Relaxed point defects in AsS (P21/c)

Each is one defect in a periodic cell, named by the atoms that it adds and removes. Nearby atoms may have rearranged, and its site needn't be the most stable one. Unless it was free, the lattice is the bulk crystal's, which may come from another functional.

C in place of one S atom (As32CS31, charge +1, atomic moments summing to 0.6 μB), loosely relaxed in r2SCAN+rVV10:
64
Lattice="-3.9226 0 8.9225 -9.2777 0 -8.9596 0 -13.5751 0" pbc="T T T"
As -7.695 -5.106 -7.009
S -9.535 -10.629 -6.899
S -7.635 -7.269 -6.437
S -10.265 -3.669 -6.396
S -9.697 -0.15 -5.864
As -9.723 -7.65 -5.661
C -8.947 -4.5 -5.63
As -10.487 -11.735 -5.186
As -9.805 -5.496 -4.258
As -5.997 -8.967 -4.159
As -5.347 -1.808 -3.861
S -8.114 -9.473 -3.556
As -5.957 -6.45 -3.569
S -6.17 -13.422 -3.127
As -9.534 -1.759 -2.882
S -8.071 -6.182 -2.689
S -11.555 -9.807 -2.367
S -5.082 -9.796 -2.301
S -6.271 -3.024 -2.226
S -9.643 -13.284 -1.959
S -3.09 -13.201 -1.943
As -8.398 -8.304 -1.691
As -1.771 -8.618 -1.584
S -5.127 -6.555 -1.503
S -11.842 -6.665 -1.362
As -11.722 -13.279 -1.118
As -5.175 -13.24 -1.117
S -3.212 -2.808 -0.998
S -9.805 -2.857 -0.939
As -12.558 -8.696 -0.694
As -6.002 -8.498 -0.716
As -5.271 -2.165 -0.411
As -11.852 -2.186 -0.334
As -1.312 -11.494 0.284
As -7.876 -11.239 0.32
As -0.59 -5.035 0.647
As -7.259 -4.759 0.657
S -3.346 -10.796 0.92
S -9.936 -10.615 0.913
As -7.982 -0.184 1.022
As -1.422 -0.388 1.09
S -8.098 -6.743 1.317
S -1.557 -6.88 1.475
As -4.857 -4.974 1.625
S -10.067 -0.224 1.841
S -3.503 -0.384 1.913
S -6.869 -10.394 2.133
S -8.213 -3.607 2.321
S -5.029 -7.034 2.537
As -10.204 -11.778 2.821
As -3.618 -11.907 2.85
S -6.987 -0.002 3.033
As -7.119 -7.001 3.334
S -5.152 -3.856 3.532
As -7.808 -11.617 3.765
As -7.215 -4.519 4.106
As -3.339 -8.954 4.807
As -2.669 -1.928 5.159
S -5.357 -9.705 5.405
As -3.577 -6.474 5.575
S -3.458 -13.511 5.848
As -6.86 -1.653 6.014
S -5.646 -6.566 6.398
S -3.605 -3.079 6.846

Mn in place of one As atom (As31MnS32, charge +2, atomic moments summing to 2.6 μB), loosely relaxed in r2SCAN+rVV10:
64
Lattice="-3.9226 0 8.9225 -9.2777 0 -8.9596 0 -13.5751 0" pbc="T T T"
S -7.681 -7.199 -6.443
S -9.927 -10.696 -5.935
As -9.759 -7.175 -5.604
S -9.897 -0.218 -5.565
S -7.854 -4.015 -5.538
As -9.897 -4.648 -4.906
Mn -11.022 -12.091 -4.478
As -5.771 -8.889 -4.059
As -5.326 -1.781 -3.821
S -7.833 -9.595 -3.56
As -5.974 -6.394 -3.309
S -6.115 -13.375 -3.09
S -11.387 -9.958 -3.094
As -9.497 -1.687 -2.955
As -2.941 -1.673 -2.811
S -8.077 -6.427 -2.546
S -4.8 -9.795 -2.252
S -9.734 -13.076 -2.239
S -6.322 -2.993 -2.216
S -3.031 -13.222 -1.829
As -8.164 -8.494 -1.647
S -11.493 -7.081 -1.545
As -11.777 -13.151 -1.287
S -4.989 -6.614 -1.304
As -5.14 -13.226 -1.063
As -12.294 -9.113 -1.104
S -3.271 -2.849 -0.935
S -9.764 -2.587 -0.917
As -5.792 -8.611 -0.631
As -5.332 -2.168 -0.384
As -11.862 -2.01 -0.389
As -7.853 -11.358 0.315
As -0.719 -5.045 0.602
As -7.353 -4.811 0.633
S -9.893 -10.624 0.869
As -1.299 -11.314 0.97
S -3.447 -10.72 1.077
As -8.051 -0.273 1.098
S -8.17 -6.814 1.283
As -1.535 -0.282 1.333
S -1.5 -7.015 1.358
As -11.489 -5.184 1.489
As -4.97 -4.939 1.622
S -3.707 -0.387 1.924
S -10.162 -0.214 1.86
S -6.879 -10.483 2.136
S -1.644 -3.821 2.237
S -8.331 -3.652 2.287
S -5.084 -7.025 2.469
As -10.275 -11.736 2.78
As -4.01 -11.943 2.874
S -7.102 -0.041 3.118
As -7.176 -7.055 3.276
S -5.273 -3.878 3.573
As -7.902 -11.62 3.795
As -7.34 -4.568 4.078
As -3.341 -8.778 4.342
S -5.304 -9.62 5.066
As -2.562 -2.025 5.067
As -3.338 -6.493 5.539
S -3.446 -13.514 5.62
S -5.381 -6.605 6.441
S -3.578 -3.003 6.819
As -5.47 -8.746 7.125

Mn in place of one As atom (As31MnS32, atomic moments summing to 3.8 μB), loosely relaxed in r2SCAN+rVV10:
64
Lattice="-3.9226 0 8.9225 -9.2777 0 -8.9596 0 -13.5751 0" pbc="T T T"
S -7.728 -7.202 -6.431
As -6.462 -11.997 -6.075
S -9.785 -10.636 -6.049
S -9.466 -0.454 -5.91
As -9.825 -7.182 -5.643
S -7.867 -4.034 -5.493
As -9.943 -4.667 -4.952
As -5.978 -8.997 -4.056
As -5.346 -1.826 -3.682
S -8.031 -9.622 -3.437
As -6.077 -6.496 -3.339
As -9.405 -1.689 -3.029
S -6.129 -13.422 -2.948
As -2.913 -1.628 -2.811
S -11.541 -9.875 -2.583
S -8.163 -6.451 -2.532
S -9.678 -13.102 -2.346
S -4.969 -9.85 -2.244
S -6.227 -3.026 -2.008
S -3.011 -13.168 -1.85
As -11.761 -13.128 -1.513
As -8.299 -8.473 -1.532
S -11.656 -6.749 -1.518
S -5.083 -6.685 -1.33
As -5.074 -13.213 -0.963
S -9.733 -2.599 -1.007
S -3.133 -2.78 -0.902
As -12.448 -8.752 -0.836
As -5.896 -8.651 -0.593
As -11.834 -1.975 -0.545
As -5.171 -2.131 -0.235
As -8.045 -11.398 0.338
As -0.649 -4.998 0.56
As -7.401 -4.842 0.702
As -1.039 -11.217 0.848
S -10.152 -10.881 0.908
S -3.223 -10.599 0.864
As -7.978 -0.308 1.127
As -1.308 -0.232 1.157
S -1.492 -6.966 1.286
S -8.176 -6.819 1.439
As -11.473 -5.173 1.524
As -4.98 -5.011 1.598
S -10.077 -0.437 1.895
S -3.478 -0.207 1.966
S -7.115 -10.428 2.128
S -1.63 -3.807 2.176
S -8.316 -3.648 2.369
S -5.102 -7.045 2.57
As -3.897 -11.674 2.691
S -7.034 -13.566 3.136
As -7.168 -7.021 3.443
S -5.241 -3.872 3.518
As -7.996 -11.641 3.8
Mn -1.699 -12.397 3.862
As -7.286 -4.527 4.158
As -3.35 -8.95 4.641
As -2.445 -2.076 4.917
S -5.373 -9.647 5.321
S -3.347 -13.561 5.367
As -3.428 -6.492 5.469
S -5.491 -6.491 6.357
S -3.482 -3.029 6.653
As -5.6 -8.55 7.263

Mn in place of one As atom (As31MnS32, charge -1, atomic moments summing to 4.5 μB), loosely relaxed in r2SCAN+rVV10:
64
Lattice="-3.9226 0 8.9225 -9.2777 0 -8.9596 0 -13.5751 0" pbc="T T T"
As -9.548 -4.716 -8.321
S -9.482 -10.427 -6.873
Mn -7.318 -4.962 -6.882
As -6.275 -11.929 -6.051
S -7.557 -7.24 -6.149
S -9.629 -0.007 -5.889
As -9.727 -7.058 -5.685
As -10.419 -11.59 -5.197
As -9.958 -4.571 -4.841
S -7.861 -3.869 -4.844
As -5.927 -9.119 -4.109
As -5.357 -1.953 -3.676
S -7.918 -9.937 -3.494
As -6.239 -6.653 -3.478
S -6.111 -13.509 -3.009
As -9.46 -1.579 -2.915
As -2.928 -1.784 -2.787
S -8.301 -6.742 -2.6
S -11.569 -9.722 -2.435
S -4.862 -9.92 -2.28
S -6.274 -3.074 -1.961
S -3.012 -13.29 -1.898
S -9.703 -13.127 -1.948
As -8.286 -8.764 -1.623
As -1.696 -8.357 -1.613
S -11.679 -6.532 -1.562
S -5.234 -6.733 -1.385
As -11.814 -13.198 -1.205
As -5.078 -13.26 -1.024
S -9.809 -2.726 -1.008
As -12.476 -8.478 -0.767
S -3.157 -2.861 -0.842
As -5.882 -8.746 -0.66
As -11.898 -2.126 -0.459
As -5.199 -2.161 -0.229
As -1.231 -11.312 0.308
As -7.859 -11.481 0.365
As -7.632 -5.153 0.465
S -3.281 -10.639 0.916
S -9.903 -10.794 0.96
As -7.999 -0.398 1.105
As -1.355 -0.237 1.067
S -1.266 -6.698 1.187
S -8.248 -7.15 1.263
As -5.247 -5 1.489
S -10.083 -0.395 1.922
S -3.433 -0.223 1.909
S -8.813 -4.033 2.075
S -6.846 -10.608 2.168
S -1.473 -3.626 2.216
S -5.181 -7.008 2.506
As -3.546 -11.746 2.851
S -7 -0.193 3.111
As -7.267 -7.205 3.297
S -5.77 -3.836 3.352
As -7.799 -11.783 3.825
As -7.715 -4.74 3.97
As -3.343 -8.882 4.739
As -2.558 -1.835 5.031
S -5.387 -9.534 5.396
As -3.451 -6.371 5.411
S -3.448 -13.431 5.717
S -5.523 -6.354 6.28
S -3.538 -3.015 6.662

Mn in place of one As atom (As31MnS32, charge +1, atomic moments summing to 4.5 μB), loosely relaxed in r2SCAN+rVV10:
64
Lattice="-3.9226 0 8.9225 -9.2777 0 -8.9596 0 -13.5751 0" pbc="T T T"
S -7.767 -7.144 -6.427
S -9.968 -10.47 -5.99
S -9.753 -0.34 -5.702
As -9.848 -7.1 -5.586
S -7.887 -3.951 -5.501
As -9.945 -4.58 -4.894
Mn -10.5 -12.098 -4.331
As -5.934 -9 -4.154
As -5.32 -1.903 -3.837
S -7.987 -9.666 -3.549
As -6.077 -6.499 -3.423
S -5.993 -13.412 -3.183
As -9.52 -1.757 -2.935
S -11.476 -9.816 -2.71
S -8.166 -6.487 -2.62
S -4.924 -9.854 -2.346
S -6.371 -3.004 -2.19
S -9.608 -13.152 -2.114
S -2.916 -13.384 -1.911
As -8.29 -8.514 -1.653
S -11.619 -6.762 -1.493
S -5.09 -6.695 -1.409
As -11.732 -13.068 -1.297
As -5.01 -13.275 -1.132
As -12.352 -8.786 -0.865
S -3.28 -2.965 -0.944
S -9.899 -2.661 -0.921
As -5.901 -8.669 -0.697
As -5.301 -2.176 -0.398
As -11.97 -1.933 -0.441
As -7.554 -11.596 0.306
As -7.375 -4.897 0.583
As -0.753 -4.946 0.622
S -3.442 -10.562 0.76
As -1.267 -11.219 0.984
S -9.419 -10.578 0.971
As -8.041 -0.453 1.083
S -8.19 -6.876 1.291
S -1.56 -6.919 1.36
As -1.633 -0.193 1.385
As -11.547 -5.118 1.523
As -4.975 -5.058 1.534
S -10.146 -0.172 1.795
S -3.868 -0.202 1.985
S -6.492 -10.825 2.224
S -8.331 -3.73 2.248
S -1.686 -3.735 2.256
S -5.114 -7.1 2.479
As -4.18 -11.596 2.573
As -10.043 -11.738 2.81
S -7.099 -0.349 3.134
As -7.196 -7.089 3.297
S -5.264 -3.939 3.46
As -7.74 -11.95 3.939
As -7.318 -4.601 4.053
As -3.364 -8.844 4.574
As -2.583 -1.874 5.015
S -5.342 -9.595 5.329
As -3.442 -6.439 5.528
S -3.316 -13.321 5.567
As -6.847 -1.864 6.063
S -5.495 -6.486 6.428
S -3.662 -2.856 6.729
As -5.538 -8.556 7.308

Mn in place of one As atom (As31MnS32, charge -2, atomic moments summing to 3.8 μB), loosely relaxed in r2SCAN+rVV10:
64
Lattice="-3.9226 0 8.9225 -9.2777 0 -8.9596 0 -13.5751 0" pbc="T T T"
As -7.589 -5.171 -7.064
S -9.68 -10.293 -6.731
S -9.688 -13.507 -6.047
As -6.366 -12.007 -5.972
S -7.91 -7.199 -6.043
S -7.556 -3.846 -5.306
As -10.573 -11.63 -5.168
As -9.986 -6.892 -5.168
Mn -9.778 -4.233 -4.611
As -6.084 -9.158 -4.074
As -5.116 -1.952 -3.867
As -9.702 -1.851 -3.76
S -8.099 -9.843 -3.396
As -6.215 -6.666 -3.439
S -6.173 -0.089 -3.143
S -8.255 -6.638 -2.504
S -5.009 -9.981 -2.276
S -11.681 -9.788 -2.223
S -5.974 -3.234 -2.231
S -9.634 -3.298 -2.002
S -3.135 -13.113 -1.92
S -9.429 -13.271 -1.57
As -8.339 -8.662 -1.507
As -1.772 -8.304 -1.509
S -5.152 -6.803 -1.417
S -11.713 -6.556 -1.448
As -5.229 -13.365 -1.128
S -2.957 -2.724 -0.964
As -11.455 -0.091 -0.907
As -11.483 -2.732 -0.821
As -5.924 -8.757 -0.632
As -12.558 -8.47 -0.625
As -5.083 -2.289 -0.412
As -8.142 -11.436 0.305
As -1.352 -11.107 0.377
As -7.209 -4.946 0.503
As -1.393 -0.069 0.898
S -3.437 -10.563 0.997
As -0.747 -4.823 0.997
As -8.039 -0.289 1.032
S -10.174 -10.833 1.053
S -8.148 -6.857 1.26
As -4.845 -5.166 1.546
S -1.628 -6.797 1.716
S -3.477 -0.211 1.743
S -10.062 -0.471 2.004
S -7.084 -10.455 2.125
S -8.179 -3.663 2.063
S -1.645 -3.429 2.465
S -5.119 -7.162 2.567
As -3.686 -11.831 2.829
S -6.963 -0.063 3.071
As -7.234 -7.036 3.302
S -5.18 -3.956 3.407
As -7.853 -11.708 3.796
As -7.284 -4.515 3.933
As -3.391 -8.961 4.899
As -2.906 -1.681 4.896
As -3.426 -6.452 5.49
S -5.474 -9.552 5.559
S -3.33 -13.392 6.077
As -6.697 -1.544 6.052
S -5.507 -6.324 6.35
S -3.615 -3.139 6.461

Ru in place of one As atom (As31RuS32, charge -3), loosely relaxed in r2SCAN+rVV10:
64
Lattice="-3.9226 0 8.9225 -9.2777 0 -8.9596 0 -13.5751 0" pbc="T T T"
S -9.53 -10.561 -6.752
S -7.774 -7.158 -6.343
S -7.821 -3.989 -5.823
S -9.71 -0.138 -5.774
As -9.8 -7.042 -5.448
As -10.534 -11.724 -5.108
As -9.762 -4.461 -4.861
As -6.063 -8.968 -4.385
As -5.29 -1.847 -3.967
As -6.267 -6.491 -3.78
S -7.987 -9.739 -3.532
S -6.13 -13.46 -3.218
As -9.697 -1.72 -2.767
S -4.811 -9.775 -2.662
S -8.196 -6.539 -2.626
S -6.284 -3.059 -2.369
S -11.431 -9.651 -2.108
S -3.075 -13.244 -1.945
S -5.029 -6.565 -1.768
S -9.853 -13.256 -1.711
As -8.105 -8.559 -1.631
As -1.601 -8.363 -1.46
As -5.183 -13.281 -1.189
S -9.751 -3.218 -1.11
As -5.593 -8.556 -0.952
S -3.255 -2.85 -1.046
As -11.984 -13.127 -0.943
S -11.558 -6.551 -0.784
As -5.334 -2.225 -0.518
As -12.491 -8.644 -0.415
As -11.747 -2.998 0.026
As -7.959 -11.361 0.187
As -1.177 -11.435 0.358
As -7.226 -4.977 0.462
As -0.994 -4.967 0.717
S -3.276 -10.771 0.946
As -8.201 -0.277 0.856
S -9.9 -10.589 0.973
Ru -11.889 -5.183 1.028
As -1.342 -0.396 1.144
S -8.123 -6.919 1.199
S -1.776 -6.964 1.648
As -4.889 -5.143 1.563
S -6.753 -10.57 1.915
S -3.462 -0.358 1.928
S -10.186 -0.193 1.883
S -8.308 -3.761 2.015
S -1.864 -3.744 2.505
S -5.101 -7.137 2.582
S -7.021 -0.179 2.835
As -3.619 -11.888 2.859
As -10.087 -11.749 2.883
As -7.231 -7.086 3.25
S -5.299 -3.943 3.422
As -7.599 -11.746 3.625
As -7.393 -4.564 3.901
As -3.045 -8.638 5.045
As -2.836 -1.865 5.394
S -5.126 -9.395 5.501
S -3.536 -13.325 5.944
As -3.164 -6.209 5.975
As -6.834 -1.684 5.988
S -5.297 -6.281 6.578
S -3.718 -3.137 6.99

Ru in place of one As atom (As31RuS32, charge -2, atomic moments summing to 0.6 μB), loosely relaxed in r2SCAN+rVV10:
64
Lattice="-3.9226 0 8.9225 -9.2777 0 -8.9596 0 -13.5751 0" pbc="T T T"
S -7.722 -7.066 -6.443
S -9.841 -10.487 -6.295
As -6.491 -11.977 -5.956
As -9.839 -7.09 -5.684
S -9.917 -0.032 -5.635
S -7.892 -3.892 -5.471
As -9.97 -4.569 -4.934
As -6.126 -9.043 -4.129
As -5.403 -1.854 -3.795
S -8.191 -9.57 -3.449
As -6.074 -6.534 -3.445
S -6.143 -13.479 -2.985
As -9.437 -1.651 -2.983
S -8.132 -6.386 -2.576
S -5.081 -9.925 -2.353
S -6.246 -3.113 -2.141
S -9.619 -13.149 -2.047
S -3.021 -13.275 -1.94
S -11.426 -10.016 -1.891
As -8.332 -8.387 -1.546
S -5.036 -6.747 -1.458
As -11.741 -13.127 -1.31
S -11.691 -6.652 -1.335
S -3.133 -2.912 -1.073
S -9.883 -2.756 -1.073
As -5.045 -13.343 -0.96
As -5.907 -8.675 -0.683
As -11.972 -2.037 -0.606
As -12.56 -8.635 -0.549
As -5.154 -2.269 -0.356
As -8.175 -11.264 0.396
As -0.626 -4.846 0.557
As -1.165 -11.223 0.664
S -3.333 -10.72 0.738
As -7.309 -4.919 0.685
As -8.136 -0.216 1.025
S -10.239 -10.746 1.101
S -1.489 -6.821 1.244
As -1.357 -0.234 1.221
S -8.097 -6.878 1.448
As -4.872 -5.12 1.532
As -11.475 -5.02 1.539
S -3.549 -0.362 1.627
S -10.205 -0.374 1.881
S -7.13 -10.428 2.185
S -1.623 -3.664 2.195
S -8.161 -3.702 2.368
S -4.974 -7.142 2.521
As -3.852 -11.835 2.72
S -7.104 -0.048 3.015
As -7.016 -7.076 3.436
S -5.062 -3.959 3.442
As -7.965 -11.709 3.829
Ru -1.989 -11.747 4.097
As -7.093 -4.582 4.14
As -2.425 -1.769 4.859
As -2.951 -9.709 4.974
S -3.243 -13.245 5.462
S -5.16 -10.058 5.559
As -3.254 -6.53 5.556
As -6.88 -1.698 5.966
S -5.389 -6.591 6.22
S -3.632 -2.842 6.505
As -5.548 -8.645 7.223

Ru in place of one As atom (As31RuS32, charge -1), loosely relaxed in r2SCAN+rVV10:
64
Lattice="-3.9226 0 8.9225 -9.2777 0 -8.9596 0 -13.5751 0" pbc="T T T"
S -7.696 -7.038 -6.441
S -9.88 -10.364 -6.254
As -6.447 -11.958 -5.963
As -9.801 -7.035 -5.658
S -9.956 -13.433 -5.569
S -7.842 -3.858 -5.5
As -9.913 -4.519 -4.949
As -6.091 -9.028 -4.159
As -5.386 -1.854 -3.81
S -8.152 -9.575 -3.471
As -6.045 -6.521 -3.456
S -6.149 -13.476 -3.017
As -9.431 -1.61 -3.003
S -8.102 -6.39 -2.581
S -5.042 -9.921 -2.392
S -6.239 -3.099 -2.153
S -9.626 -13.138 -2.01
S -3.03 -13.264 -1.948
S -11.48 -10.05 -1.71
As -1.697 -8.652 -1.561
As -8.287 -8.402 -1.563
S -11.682 -6.796 -1.498
S -5.001 -6.745 -1.473
As -11.744 -13.171 -1.273
S -3.133 -2.883 -1.062
S -9.87 -2.766 -1.121
As -5.072 -13.321 -1.007
As -5.864 -8.683 -0.71
As -11.965 -2.094 -0.662
As -12.611 -8.609 -0.424
As -5.163 -2.25 -0.368
As -8.137 -11.27 0.369
As -0.619 -4.821 0.561
As -1.199 -11.13 0.709
As -7.275 -4.888 0.669
S -3.37 -10.661 0.765
As -8.13 -0.222 1
S -10.183 -10.72 1.104
S -1.482 -6.782 1.276
As -1.354 -0.132 1.266
S -8.126 -6.85 1.363
As -4.852 -5.161 1.533
As -11.444 -5.007 1.524
S -3.536 -0.287 1.664
S -10.195 -0.358 1.872
S -7.077 -10.447 2.154
S -1.585 -3.615 2.188
S -5.028 -7.216 2.445
S -8.122 -3.699 2.375
As -3.87 -11.784 2.739
S -7.081 -0.064 2.982
As -7.08 -7.128 3.347
S -5.033 -4.065 3.481
As -7.918 -11.72 3.803
Ru -2.012 -11.613 4.134
As -7.094 -4.648 4.13
As -2.413 -1.699 4.814
As -3.084 -9.765 5.237
As -3.238 -7.016 5.393
S -3.246 -13.212 5.498
S -5.239 -10.154 5.759
As -6.872 -1.69 5.963
S -5.361 -6.801 6.065
S -3.611 -2.841 6.417

Ru in place of one As atom (As31RuS32, charge +1), loosely relaxed in r2SCAN+rVV10:
64
Lattice="-3.9226 0 8.9225 -9.2777 0 -8.9596 0 -13.5751 0" pbc="T T T"
As -7.845 -5.212 -7.402
S -9.585 -10.61 -6.819
S -7.703 -7.247 -6.552
S -9.745 -0.201 -5.963
S -10.63 -4.132 -5.79
As -9.757 -7.554 -5.544
S -8.598 -4.098 -5.383
As -10.524 -11.814 -5.176
As -5.952 -8.827 -4.242
Ru -9.977 -5.658 -4.213
As -5.395 -1.783 -3.91
S -7.989 -9.567 -3.594
As -6.248 -6.338 -3.57
S -6.222 -13.388 -3.196
As -9.636 -1.727 -2.88
S -8.372 -6.347 -2.646
S -4.908 -9.633 -2.437
S -6.345 -2.974 -2.27
S -11.591 -10.108 -2.163
S -3.146 -13.156 -1.987
S -9.726 -13.297 -1.872
As -8.325 -8.509 -1.669
S -5.255 -6.437 -1.578
As -5.237 -13.184 -1.185
As -11.783 -13.332 -0.974
S -11.4 -7.007 -1.008
S -9.857 -2.918 -0.989
S -3.295 -2.754 -1.034
As -5.909 -8.462 -0.795
As -12.618 -8.848 -0.596
As -5.354 -2.106 -0.452
As -11.894 -2.274 -0.306
As -1.373 -11.393 0.325
As -7.903 -11.273 0.284
As -7.319 -4.787 0.589
S -9.952 -10.627 0.908
As -1.055 -5.129 0.896
S -3.399 -10.721 0.98
As -1.494 -0.329 0.994
As -8.008 -0.203 1.036
S -8.072 -6.783 1.293
S -1.596 -7.167 1.385
As -4.882 -4.931 1.5
S -3.563 -0.347 1.85
S -10.082 -0.214 1.884
S -6.873 -10.386 2.065
S -8.264 -3.654 2.284
S -4.953 -6.964 2.457
As -10.206 -11.748 2.835
As -3.667 -11.916 2.864
S -6.997 -13.554 3.035
As -7.029 -6.983 3.281
S -5.164 -3.778 3.395
As -7.792 -11.569 3.735
As -7.181 -4.507 4.056
As -3.007 -9.134 4.917
S -5.193 -9.405 5.237
As -2.796 -1.848 5.2
As -2.602 -6.726 5.779
S -3.552 -13.468 5.994
As -6.919 -1.617 5.975
S -4.788 -6.201 6.21
S -3.668 -3.088 6.858
As -5.48 -8.139 7.07

Ru in place of one As atom (As31RuS32, atomic moments summing to 0.8 μB), loosely relaxed in r2SCAN+rVV10:
64
Lattice="-3.9226 0 8.9225 -9.2777 0 -8.9596 0 -13.5751 0" pbc="T T T"
S -7.643 -6.947 -6.431
S -10.026 -10.377 -6.157
As -6.462 -11.966 -6.005
S -10.002 -13.489 -5.586
As -9.745 -6.939 -5.649
S -7.842 -3.75 -5.561
As -9.905 -4.417 -5.014
As -6.039 -8.979 -4.187
As -5.361 -1.846 -3.814
S -8.095 -9.552 -3.491
As -6.025 -6.475 -3.46
S -6.183 -13.472 -3.052
As -9.459 -1.608 -3.025
S -8.082 -6.369 -2.583
S -4.986 -9.874 -2.425
S -6.234 -3.085 -2.163
S -9.719 -13.122 -2.071
S -3.092 -13.186 -1.925
S -11.461 -10.092 -1.707
As -8.244 -8.39 -1.578
As -1.652 -8.653 -1.506
S -4.975 -6.702 -1.48
S -11.61 -6.844 -1.446
As -11.819 -13.223 -1.275
S -9.834 -2.742 -1.13
As -5.158 -13.284 -1.043
S -3.154 -2.804 -1.021
As -5.818 -8.651 -0.734
As -11.948 -2.14 -0.673
As -12.562 -8.636 -0.389
As -5.213 -2.212 -0.365
As -8.164 -11.323 0.295
As -0.589 -4.821 0.506
As -1.264 -11.147 0.726
As -7.254 -4.91 0.725
S -3.425 -10.665 0.853
As -8.173 -0.264 0.961
S -10.198 -10.747 1.055
As -1.393 -0.151 1.233
S -1.433 -6.771 1.277
S -8.105 -6.873 1.415
As -11.413 -4.934 1.49
As -4.825 -5.203 1.567
S -3.569 -0.305 1.663
S -10.237 -0.376 1.845
S -7.091 -10.483 2.068
S -1.591 -3.593 2.095
S -8.087 -3.728 2.442
S -5.003 -7.254 2.488
As -3.9 -11.863 2.745
S -7.117 -0.096 2.937
As -7.056 -7.157 3.389
S -4.992 -4.111 3.519
As -7.923 -11.731 3.739
Ru -2.002 -11.689 4.157
As -7.053 -4.679 4.189
As -2.46 -1.761 4.819
As -3.083 -9.707 5.281
As -3.192 -6.991 5.45
S -3.353 -13.306 5.522
S -5.216 -10.136 5.773
As -6.866 -1.619 6.006
S -5.309 -6.807 6.133
S -3.578 -2.939 6.419
